Relaxed structures from a DFT study of a free-standing 0.43 nm diameter [100] nanowire of Ir (Fm-3m); 4 atoms per repeat

They can include metastable forms, forms that only their symmetry keeps from distorting, and reference structures, such as a clean host or a free molecule. Many lattices were held, and may come from another functional.

A wire (4 Ir atoms), relaxed in PBEsol:
4
Lattice="3.8524 0 0 0 13.7 0 0 -6.85 11.8645" pbc="T F F"
Ir 1.952 3.074 4.73
Ir 0.026 2.206 5.639
Ir 0.025 4.644 6.226
Ir 1.952 3.776 7.135

A wire (4 Ir atoms), relaxed in PBEsol:
4
Lattice="3.8524 0 0 0 13.7 0 0 -6.85 11.8645" pbc="T F F"
Ir 1.926 3.425 4.73
Ir 0 2.223 5.932
Ir 0 4.627 5.932
Ir 1.926 3.425 7.135

A wire (4 Ir atoms, spin-polarized), relaxed in r2SCAN:
4
Lattice="3.8524 0 0 0 13.7 0 0 -6.85 11.8645" pbc="T F F"
Ir 1.952 3.095 4.686
Ir 0.026 2.164 5.663
Ir 0.025 4.686 6.201
Ir 1.951 3.755 7.179
